Relaxed structures from a DFT study of randomly placed Si atoms on Ru sites in Ru2Si (Pnma); 6.2 per 100 lattice sites, or 9% of the Ru sites

They can include metastable forms, forms that only their symmetry keeps from distorting, and reference structures, such as a clean host or a free molecule. Many lattices were held, and may come from another functional. Learned potentials proposed many of the starting structures, and made any amorphous part.

A periodic cell (116 Ru and 76 Si atoms), relaxed in PBEsol with the lattice free:
192
Lattice="-10.6144 -3.9897 -7.5107 -10.4171 4.0091 7.2165 -0.1138 12.0132 -7.372" pbc="T T T"
Ru -10.56 6.955 -12.794
Si -11.7 8.969 -12.11
Si -11.628 4.969 -11.826
Ru -14.138 9.083 -11.645
Ru -9.069 9.057 -11.618
Ru -12.395 7.026 -10.777
Ru -7.226 7.061 -10.711
Si -9.758 3.027 -10.471
Si -9.723 7.095 -10.389
Ru -11.162 9.405 -9.738
Ru -5.536 9.056 -9.603
Ru -10.867 4.944 -9.453
Ru -15.892 8.725 -9.511
Ru -10.901 1.091 -9.173
Si -13.519 9.07 -9.214
Ru -13.629 5.28 -9.059
Ru -8.27 5.298 -9.091
Ru -8.197 8.972 -9.015
Si -12.169 6.978 -8.418
Si -17.374 11.012 -8.399
Si -11.942 3.133 -8.221
Si -6.922 7.022 -8.177
Si -7.046 11 -8.213
Si -15.256 6.777 -8.085
Ru -14.929 10.933 -8.089
Si -1.589 11.038 -8.131
Si -12.228 11.077 -8.149
Ru -8.943 2.957 -8.029
Ru -9.792 11.068 -7.966
Ru -9.896 7.03 -7.908
Ru -4.459 7.087 -7.939
Ru -4.566 11.074 -7.92
Ru -16.801 5.073 -7.215
Ru -11.213 -2.977 -7.059
Ru -11.955 8.887 -7.094
Ru -6.126 9.036 -7.104
Ru -16.922 9.058 -7.045
Si -11.653 0.887 -6.931
Si -19.576 9 -6.916
Si -9.462 9.056 -6.855
Si -14.387 4.703 -6.814
Ru -6.867 4.934 -6.758
Ru -11.873 5.225 -6.77
Si -9.08 0.968 -6.747
Si -4.054 5.019 -6.715
Si -3.702 9.093 -6.709
Si -14.251 0.963 -6.638
Si -9.32 5.174 -6.643
Si -14.499 9.101 -6.62
Ru -13.01 -1.052 -6.179
Ru -18.406 11.047 -6.052
Ru -7.707 -0.832 -5.993
Ru -12.866 2.755 -6.02
Ru -18.41 7.019 -6.031
Ru -2.657 6.967 -5.895
Ru -7.909 10.639 -5.853
Ru -13.184 11.037 -5.892
Ru -2.59 11.199 -5.925
Ru -15.615 7.079 -5.653
Si -13.119 7.077 -5.685
Ru -7.921 7.555 -5.741
Ru -5.376 2.735 -5.609
Ru -15.683 2.834 -5.627
Si -7.862 3.009 -5.636
Ru -10.417 -0.774 -5.505
Ru -10.275 3.235 -5.463
Ru -15.813 11.013 -5.46
Ru -5.306 6.972 -5.39
Ru -5.168 11.036 -5.375
Ru -10.515 10.954 -5.317
Ru -10.589 7.224 -5.24
Si -16.99 5.032 -4.782
Si -6.223 9.079 -4.662
Si -17.024 13.065 -4.703
Si -11.894 9.127 -4.553
Si -16.868 1.044 -4.54
Si -11.321 1.204 -4.501
Si -6.146 4.9 -4.499
Ru -13.976 4.99 -4.498
Si -16.893 8.97 -4.518
Ru -8.619 12.997 -4.474
Si -11.619 13.052 -4.514
Ru -19.489 5.009 -4.377
Si -11.533 5.053 -4.378
Ru -19.399 9.043 -4.381
Si -6.167 12.968 -4.361
Ru -13.9 0.895 -4.287
Si -6.265 0.942 -4.301
Ru -8.759 1.089 -4.306
Ru -3.656 4.942 -4.323
Ru -8.626 5.217 -4.271
Ru -3.436 9.031 -4.338
Ru -14.068 13.025 -4.321
Ru -14.22 9.047 -4.219
Si -8.825 9.129 -4.176
Si -12.374 -0.909 -3.622
Ru -17.641 3.078 -3.46
Ru -12.26 3.001 -3.355
Ru -17.684 6.985 -3.376
Si -7.148 6.974 -3.415
Ru -7.066 -1.006 -3.265
Si -14.714 3.043 -3.252
Ru -7.01 3.058 -3.276
Si -15.019 6.918 -3.287
Si -4.123 7.003 -3.272
Ru -7.001 10.924 -3.3
Ru -12.425 11.106 -3.308
Si -15.01 -1.015 -3.211
Si -4.47 2.986 -3.216
Ru -12.511 7.025 -3.247
Si -14.902 11.045 -3.16
Si -9.431 -0.904 -3.08
Si -9.448 3.097 -3.094
Ru -1.952 3.068 -3.113
Ru -1.825 6.932 -3.128
Si -4.256 10.873 -3.107
Si -9.454 11.226 -3.075
Si -4.209 -0.972 -2.981
Si -9.68 6.937 -2.981
Ru -10.65 9.059 -2.474
Ru -5.523 8.606 -2.404
Ru -15.822 1.075 -2.341
Ru -10.621 13.089 -2.253
Ru -10.599 1.062 -2.2
Ru -10.623 4.964 -2.169
Ru -5.493 5.247 -2.204
Ru -16.02 9.021 -2.167
Si -18.632 4.998 -2.104
Ru -16.069 4.993 -2.149
Ru -5.358 1.047 -2.05
Si -2.79 4.997 -1.962
Ru -18.47 0.867 -1.881
Ru -13.28 4.893 -1.757
Ru -8.09 8.818 -1.834
Ru -13.267 13.105 -1.751
Ru -13.204 0.921 -1.724
Ru -8.014 0.999 -1.663
Ru -13.26 9.125 -1.68
Ru -7.977 13.041 -1.715
Ru -2.708 0.968 -1.493
Ru -7.939 4.897 -1.363
Si -17.241 2.86 -1.089
Si -16.978 7.06 -1.053
Ru -19.774 3.007 -0.957
Si -6.586 2.841 -0.902
Si -12.133 2.92 -0.874
Si -1.255 2.877 -0.857
Ru -14.588 7.006 -0.868
Si -12.061 7.008 -0.874
Si -6.763 7.046 -0.868
Si -7.108 10.962 -0.877
Si -12.073 11.081 -0.897
Ru -4.098 3.272 -0.805
Ru -3.848 6.814 -0.796
Ru -14.81 2.978 -0.667
Ru -9.625 10.973 -0.671
Ru -9.708 2.974 -0.594
Ru -9.68 7.02 -0.598
Ru -9.576 15.024 -0.62
Ru -16.624 0.984 0.254
Si -16.445 4.747 0.282
Ru -11.502 4.959 0.335
Ru -11.356 9.031 0.258
Ru -11.429 13.04 0.345
Ru -11.365 0.991 0.431
Si -6.047 4.977 0.355
Si -19.243 1.071 0.483
Ru -6.396 0.878 0.586
Si -14.211 0.966 0.577
Si -8.941 0.999 0.596
Si -13.997 4.997 0.588
Si -8.921 9.014 0.608
Si -3.918 1.118 0.681
Si -9.172 5.051 0.707
Ru -7.681 3.231 1.251
Ru -13.014 2.955 1.441
Ru -7.778 6.982 1.382
Ru -13.047 7.057 1.365
Ru -15.593 2.972 1.941
Ru -5.052 3.061 1.873
Ru -10.431 11.005 1.933
Ru -10.351 3.031 1.972
Ru -10.469 6.997 1.965
Si -11.558 9.014 2.738
Si -11.561 5.048 2.835
Ru -13.978 5.015 3.054
Ru -8.65 4.997 3.06
Ru -12.202 3.046 4.027
Ru -6.852 2.963 3.973
Si -9.316 2.956 4.219
Si -9.524 6.963 4.153
Ru -10.497 4.977 5.073

A periodic cell (116 Ru and 76 Si atoms), relaxed in PBEsol with the lattice free:
192
Lattice="5.2707 -12.001 -0.1423 10.5396 7.9995 -0.2087 -0.316 0.0348 14.7153" pbc="T T T"
Si 9.977 -7.126 0.246
Ru 9.795 -3.009 0.209
Ru 15.203 -2.96 0.283
Ru 9.759 4.982 0.3
Si 6.86 -6.93 0.399
Si 7.091 -2.931 0.355
Ru 9.982 0.931 0.427
Ru 4.367 1.05 0.355
Si 12.438 0.97 0.381
Ru 4.629 -2.991 0.488
Si 1.84 1.021 0.461
Ru 4.542 -6.958 0.581
Si 1.672 -3.035 0.635
Si 12.238 -3 0.575
Si 7.176 5 0.626
Si 6.784 0.983 0.8
Ru 8.103 -8.79 1.177
Ru 8.075 -5.008 1.227
Ru 13.375 -4.988 1.356
Ru 2.778 -1.015 1.499
Ru 8.124 -1.033 1.458
Ru 13.502 -1.011 1.47
Ru 2.852 -4.972 1.555
Ru 8.082 2.91 1.552
Si 5.484 -8.918 1.692
Si 5.47 -4.989 1.673
Ru 10.659 -5.252 1.755
Ru 10.688 3.083 1.934
Ru 10.684 6.95 1.938
Ru 5.403 -0.878 1.967
Ru 10.731 -1.197 2.069
Ru 5.373 2.983 2.144
Si 9.29 -3.098 2.522
Si 14.73 -3.116 2.635
Ru 6.715 -10.749 2.691
Si 9.176 -6.964 2.716
Si 9.445 1.05 2.7
Ru 6.639 -6.906 2.773
Ru 6.663 -3.185 2.773
Si 4.04 -2.959 2.791
Si 4.03 0.984 2.794
Ru 12.024 1.02 2.802
Si 9.483 4.977 2.772
Si 3.879 -7.016 2.903
Ru 12.387 -3.11 3.037
Ru 1.69 -3 3.105
Ru 7.107 4.926 3.11
Ru 7.08 0.909 3.269
Ru 8.61 -9.067 3.83
Si 8.509 -1.016 3.86
Ru 8.871 -4.863 3.986
Si 11.614 -5.084 4.097
Ru 14.273 -5.076 4.082
Ru 3.278 -4.97 4.134
Ru 14.339 -1.222 4.091
Ru 3.482 -1 4.089
Si 6.277 -8.862 4.223
Si 11.942 -1.006 4.233
Si 11.506 2.915 4.208
Si 6.368 -4.988 4.321
Si 6.026 -1.076 4.265
Si 1.098 -0.902 4.296
Ru 8.971 2.983 4.257
Si 6.417 2.922 4.41
Ru 10.214 -2.538 4.828
Ru 10.266 -7.133 4.894
Ru 4.959 -6.873 4.994
Ru 4.926 -3.08 5.035
Ru 10.171 0.566 4.953
Ru 5.027 0.947 5.201
Ru 7.589 -6.983 5.428
Ru 7.539 -2.816 5.429
Ru 12.859 0.947 5.448
Si 10.124 4.958 5.354
Si 4.824 -11.036 5.472
Ru 2.193 1.014 5.524
Ru 2.206 -3.034 5.715
Ru 12.889 -3.001 5.661
Ru 7.566 4.993 5.672
Ru 7.654 0.925 6.018
Si 8.721 -8.961 6.287
Si 8.94 -1.054 6.34
Si 8.598 -4.964 6.43
Ru 11.02 -4.983 6.401
Ru 5.72 -9 6.522
Si 13.812 -5.019 6.508
Si 3.536 -4.902 6.546
Si 3.141 -0.985 6.546
Ru 10.937 2.878 6.494
Ru 0.446 -1.006 6.644
Si 13.855 -0.959 6.557
Ru 5.966 -4.908 6.687
Si 8.506 3.012 6.667
Si 5.697 -0.919 6.816
Ru 5.88 3.022 6.819
Ru 11.371 -0.956 6.983
Ru 9.353 -7.004 7.55
Ru 9.362 -2.976 7.564
Ru 4.272 -6.89 7.685
Si 6.707 -6.948 7.703
Ru 4.302 -2.858 7.707
Si 9.648 0.904 7.667
Ru 3.939 1.068 7.672
Si 12.209 1.156 7.735
Ru 9.383 4.968 7.726
Si 11.763 -6.911 7.8
Si 11.736 -3.171 7.834
Ru 14.819 -2.94 7.76
Si 1.433 1.008 7.849
Si 6.751 -2.997 7.864
Si 1.214 -2.997 8.041
Si 6.336 1.138 8.194
Ru 7.648 -0.83 8.446
Ru 7.588 -8.884 8.642
Ru 12.991 -5.024 8.69
Ru 7.73 -5.028 8.75
Ru 2.496 -4.865 8.802
Ru 2.391 -1.015 8.82
Ru 7.689 3.074 8.91
Si 5.12 -8.901 8.984
Si 12.546 -1.029 9.077
Ru 10.393 -4.988 9.167
Ru 10.367 2.911 9.223
Ru 5.056 -0.793 9.324
Ru 10.357 6.879 9.318
Ru 5.146 -4.958 9.38
Ru 5.038 2.951 9.41
Ru 10.168 -1.009 9.603
Si 9.111 -3.106 9.992
Si 9.494 -6.974 10.094
Si 3.866 -6.849 10.07
Si 14.489 -3.233 10.129
Si 3.957 -2.914 10.146
Ru 12.062 1.043 10.245
Si 3.714 1.104 10.205
Si 9.267 1.093 10.195
Si 9.221 4.938 10.182
Ru 12.095 -3.012 10.284
Ru 6.702 -2.805 10.286
Ru 1.249 1.106 10.339
Si 7.024 -6.87 10.517
Ru 6.904 0.968 10.508
Ru 6.76 4.984 10.457
Ru 1.516 -3.016 10.55
Ru 14.084 -0.979 10.904
Ru 8.393 -8.831 11.237
Si 8.267 -0.991 11.206
Ru 13.71 -5.083 11.326
Ru 8.587 -5.014 11.297
Ru 3.266 -4.918 11.425
Ru 3.22 -0.931 11.392
Si 11.265 -4.978 11.456
Ru 8.636 2.979 11.475
Si 11.331 2.988 11.532
Si 6.045 -9.049 11.64
Si 6.185 -4.726 11.625
Si 5.811 -0.893 11.617
Si 0.808 -0.965 11.737
Si 11.713 -0.974 11.687
Si 6.215 3.009 11.73
Ru 5.165 -6.878 12.141
Ru 10.248 -2.868 12.274
Ru 10.25 -6.981 12.432
Ru 10.281 0.893 12.422
Ru 10.257 5.017 12.41
Ru 4.915 -11.036 12.518
Ru 4.908 -2.869 12.472
Ru 4.927 1.153 12.465
Ru 7.635 -2.794 12.846
Ru 12.999 0.997 12.813
Ru 12.911 -2.909 12.894
Ru 2.28 1.024 12.94
Ru 7.62 4.949 13.047
Ru 2.343 -2.966 13.116
Ru 7.627 1.012 13.144
Ru 7.734 -6.901 13.174
Si 8.819 -9.035 13.568
Si 8.915 -4.844 13.647
Si 14.027 -4.918 13.78
Si 13.957 -0.957 13.764
Si 8.835 -0.925 13.849
Si 3.423 -4.956 13.932
Ru 11.348 -4.897 13.915
Si 3.467 -0.98 13.917
Ru 5.823 -8.914 13.979
Ru 5.838 -4.906 13.972
Si 8.746 2.938 13.985
Ru 11.199 2.961 13.964
Ru 11.281 -1.006 14.115
Ru 5.888 -0.886 14.102
Ru 0.63 -0.982 14.21
Ru 5.936 3.042 14.251

A periodic cell (116 Ru and 76 Si atoms), relaxed in PBEsol with the lattice free:
192
Lattice="-10.5587 -8.0585 -0.2529 -10.488 7.9665 -0.2424 -0.3452 -0.0091 -14.7381" pbc="T T T"
Ru -16.96 0.893 -14.731
Si -11.67 5.054 -14.718
Ru -11.609 -3.051 -14.601
Ru -17.345 -3.154 -14.359
Ru -6.464 -3.062 -14.422
Si -14.598 0.848 -14.389
Ru -12.062 1.143 -14.367
Ru -12.063 -7.116 -14.305
Si -14.669 4.852 -14.294
Si -9.574 -6.923 -14.242
Si -9.225 -3.061 -14.166
Si -14.857 -3.05 -14.172
Si -9.57 0.925 -14.229
Si -9.254 5.043 -14.218
Ru -6.761 1.123 -14.131
Si -4.226 0.968 -14.039
Ru -18.696 -0.88 -13.655
Ru -13.368 -1.211 -13.551
Ru -13.382 -4.88 -13.518
Ru -8.073 -5.071 -13.428
Ru -2.763 -1.315 -13.362
Ru -8.029 -1.132 -13.439
Ru -16.021 -1.058 -13.057
Ru -10.695 -0.995 -13.068
Si -13.174 2.926 -13.116
Ru -10.727 -5.027 -12.977
Ru -15.91 2.894 -13.043
Ru -10.628 3.155 -13.021
Si -7.873 3.008 -12.949
Ru -5.404 -1.042 -12.833
Ru -10.717 6.959 -12.814
Ru -5.434 2.989 -12.541
Si -17.213 0.94 -12.281
Si -11.909 -2.988 -12.126
Ru -14.048 0.963 -12.075
Si -6.587 -3.051 -11.954
Ru -19.627 0.966 -12.01
Si -11.788 -7.081 -11.861
Si -16.896 -3.047 -11.868
Si -11.58 0.931 -11.927
Ru -8.916 1.059 -11.905
Ru -14.128 4.817 -11.907
Si -11.721 4.997 -11.923
Ru -8.813 4.995 -11.881
Ru -9.031 -3.074 -11.761
Ru -3.606 0.952 -11.761
Ru -14.356 -3.058 -11.668
Si -6.447 0.957 -11.743
Ru -17.864 -1.004 -10.983
Ru -12.466 -4.96 -10.879
Si -15 -0.953 -10.891
Ru -12.547 -1.017 -10.892
Si -9.729 -0.98 -10.919
Ru -7.33 -5.051 -10.799
Ru -7.282 -1.049 -10.781
Ru -12.342 2.885 -10.816
Si -14.877 2.859 -10.721
Si -9.826 2.965 -10.665
Si -9.825 -5.003 -10.581
Si -4.509 -1.045 -10.595
Si -9.746 7.004 -10.615
Ru -2.131 -1.095 -10.456
Si -4.302 2.908 -10.358
Ru -7.402 3.014 -10.43
Ru -16.064 0.955 -10
Ru -10.867 -7.048 -9.658
Ru -5.539 -3.095 -9.699
Ru -10.837 -2.818 -9.671
Ru -10.756 4.992 -9.723
Ru -10.729 0.878 -9.575
Ru -5.526 0.945 -9.575
Ru -16.22 -2.747 -9.523
Ru -18.705 0.971 -9.386
Si -8.265 5.091 -9.392
Ru -8.144 -3.039 -9.194
Ru -13.506 1.001 -9.108
Ru -13.477 -2.937 -8.986
Ru -2.948 1.02 -9.024
Ru -13.503 4.45 -9.038
Ru -8.134 0.739 -8.92
Si -12.397 -5.187 -8.477
Si -17.583 -0.995 -8.482
Si -12.209 -0.966 -8.526
Si -6.657 -1.151 -8.409
Si -9.557 -1.138 -8.445
Si -7.184 -5.038 -8.326
Si -15.004 -0.915 -8.346
Si -11.801 2.808 -8.323
Ru -9.31 3.171 -8.222
Ru -9.873 -4.988 -8.103
Ru -4.304 -1.111 -8.11
Si -1.668 -1.006 -8.133
Si -6.905 2.76 -8.106
Ru -9.661 6.948 -8.122
Si -15.227 2.967 -8.029
Ru -4.581 3.005 -7.949
Ru -16.741 1.01 -7.377
Si -11.465 -3.322 -7.345
Ru -11.509 4.968 -7.188
Ru -11.686 -7.043 -7.087
Si -19.738 0.918 -7.09
Ru -6.269 -3.164 -7.043
Ru -6.155 0.824 -6.964
Si -8.779 -3.233 -6.902
Si -14.816 -3.133 -6.85
Ru -11.779 0.741 -6.886
Si -9.406 1.106 -6.885
Si -14.383 0.908 -6.83
Ru -6.734 4.788 -6.791
Si -14.333 5.045 -6.804
Si -3.755 1.011 -6.735
Si -9.186 5.05 -6.705
Ru -8.203 -0.952 -6.447
Ru -18.409 -0.957 -6.252
Ru -13.199 3.008 -6.255
Ru -13.197 -4.832 -6.151
Ru -12.785 -1.757 -6.207
Ru -7.937 -5.176 -5.957
Ru -15.639 -1.123 -5.931
Si -10.488 -1.112 -5.818
Ru -2.666 -1.005 -5.834
Ru -7.915 2.553 -5.767
Ru -10.596 -5.121 -5.553
Ru -10.477 3.037 -5.646
Ru -15.791 2.836 -5.466
Ru -10.509 6.953 -5.471
Ru -5.375 -1.119 -5.409
Ru -5.273 2.947 -5.313
Si -17.1 0.938 -4.904
Si -11.683 -3.197 -4.702
Si -16.769 -3.066 -4.67
Si -11.742 5.042 -4.698
Si -11.651 -7.082 -4.552
Si -6.537 -3.077 -4.563
Ru -13.799 0.682 -4.62
Ru -19.475 0.913 -4.55
Si -11.486 0.997 -4.559
Ru -9.057 -2.922 -4.539
Si -6.126 0.928 -4.433
Ru -14.13 4.909 -4.419
Ru -8.638 4.966 -4.445
Ru -14.24 -3.08 -4.31
Ru -3.588 1.043 -4.265
Si -8.541 1.011 -4.002
Ru -17.597 -1.052 -3.671
Ru -12.278 2.983 -3.594
Ru -12.43 -5.06 -3.474
Si -15.185 -1.044 -3.481
Si -9.822 -5.003 -3.319
Si -12.74 -1.316 -3.33
Si -9.774 -1.011 -3.336
Ru -7.315 -0.967 -3.262
Si -14.632 2.835 -3.329
Ru -7.111 2.979 -3.287
Si -9.618 3.146 -3.287
Ru -7.42 -4.982 -3.232
Si -4.43 -1.006 -3.157
Ru -2.005 -0.959 -3.192
Si -9.468 6.962 -3.152
Si -4.307 2.975 -2.92
Ru -15.946 1.006 -2.621
Ru -10.873 -2.909 -2.452
Ru -10.556 1.04 -2.428
Ru -10.707 5.077 -2.436
Ru -16.033 -3.077 -2.31
Ru -10.761 -7.024 -2.227
Ru -5.576 -3.033 -2.24
Si -8.205 -2.997 -2.12
Ru -5.465 0.959 -2.106
Ru -13.253 0.745 -1.958
Ru -18.591 0.809 -1.956
Ru -13.245 4.92 -1.767
Ru -13.375 -3.195 -1.663
Ru -8.101 4.997 -1.725
Ru -8.061 1.116 -1.556
Ru -2.875 1.156 -1.541
Si -17.352 -1.144 -1.159
Si -12.218 2.838 -1.226
Si -11.913 -5.106 -1.008
Ru -9.392 -4.846 -0.951
Si -6.748 -5.086 -0.948
Ru -9.364 -1.158 -0.949
Ru -14.914 -1.08 -0.932
Si -11.885 -0.979 -0.946
Si -6.693 -0.923 -0.907
Si -1.642 -0.834 -0.88
Ru -14.842 2.875 -0.875
Si -6.895 3.066 -0.874
Ru -9.852 3.054 -0.803
Ru -4.278 -1.053 -0.672
Ru -9.747 6.989 -0.661
Ru -4.55 3.01 -0.422
